Relaxed surfaces of PtSb4Si4Te11 (P1)

Miller indices refer to the conventional cell with roughly a = 14.1 Å, b = 7.0 Å, c = 8.0 Å, alpha = 115.9°, beta = 90.0°, gamma = 120.0°. A slab's termination, or an adsorbate's site, needn't be the most stable one. Unless it was free, the lattice is the bulk crystal's, which may come from another functional.

A (001) slab (2 Pt, 8 Sb, 8 Si and 22 Te atoms), relaxed in r2SCAN+rVV10 with the first 16 atoms held:
40
Lattice="7.0379 0 0 -0.0351 12.2766 0 0 0 25.5903" pbc="T T F"
Si 0.011 8.239 10.402
Si 3.634 1.999 10.521
Te 5.975 10.49 11.074
Te 2.128 12.257 11.08
Sb 6.158 1.829 11.162
Te 2.449 4.081 11.307
Te 5.823 6.201 11.287
Te 2.37 8.179 11.267
Te 4.824 8.342 14.284
Te 1.208 10.224 14.432
Te 1.227 6.106 14.491
Te 4.677 0.237 14.588
Te 1.547 2.053 14.703
Te 4.689 3.868 14.704
Si 3.602 10.295 15.237
Si 0.098 4.046 15.381
Te 1.26 6.31 7.141
Te 4.678 4.051 7.324
Te 4.699 8.189 7.256
Te 1.083 10.478 7.463
Te 5.013 0.017 7.569
Te 1.112 1.826 7.587
Si 0.04 8.253 8.096
Si 3.562 2.008 8.244
Sb 3.478 6.141 9.178
Pt 0.067 0.016 9.325
Sb 3.519 10.207 9.259
Sb 7.017 4.055 9.45
Sb 0.019 8.182 16.371
Sb 0.05 12.254 16.41
Pt 3.633 2.062 16.463
Sb 3.537 6.091 16.598
Si 3.594 10.288 17.539
Si 0.153 4.042 17.657
Te 2.549 0.255 18.198
Te 5.723 2.024 18.219
Sb 2.673 3.863 18.298
Te 2.358 8.283 18.447
Te 5.94 10.227 18.422
Te 6.027 6.118 18.468

A (101) slab (2 Pt, 8 Sb, 8 Si and 22 Te atoms), relaxed in r2SCAN+rVV10 with the first 16 atoms held:
40
Lattice="7.0379 0 0 -3.5068 16.0038 0 0 0 27.8099" pbc="T T F"
Te 4.859 1.892 11.436
Sb 0.086 6.343 11.591
Te -1.309 8.984 12.302
Te -2.245 15.987 12.62
Te 2.538 7.4 13.085
Sb 0.049 2.673 13.366
Si 3.612 5.085 13.489
Te 1.217 14.08 13.809
Te -1.066 5.418 14.289
Si 3.664 14.542 14.336
Sb 3.577 0.908 14.5
Te -1.924 12.456 14.618
Te 2.387 3.656 15.19
Te 1.205 10.779 15.327
Te 6.05 1.769 16.154
Pt 0.163 13.248 16.193
Te 1.172 11.095 7.192
Te 4.615 9.289 8.444
Si 0.132 9.693 8.898
Sb 3.526 11.896 8.978
Te 1.466 7.511 9.174
Te 4.67 5.799 9.86
Te 1.262 3.62 10.71
Pt 3.606 8.272 10.727
Te -1.043 12.815 10.744
Si 0.109 10.659 10.975
Si 3.643 4.069 11.413
Sb 2.699 10.73 11.5
Te 4.775 8.596 16.332
Si -3.3 15.568 16.368
Si 0.199 9.061 16.91
Te 1.385 6.927 17.024
Sb 3.674 11.431 17.034
Sb -0.789 15.687 17.032
Te 2.266 13.986 17.768
Te -0.886 12.446 18.542
Sb 3.692 7.855 18.881
Si 0.114 10.115 18.962
Te 2.54 10.302 19.761
Te -1.105 8.888 20.675
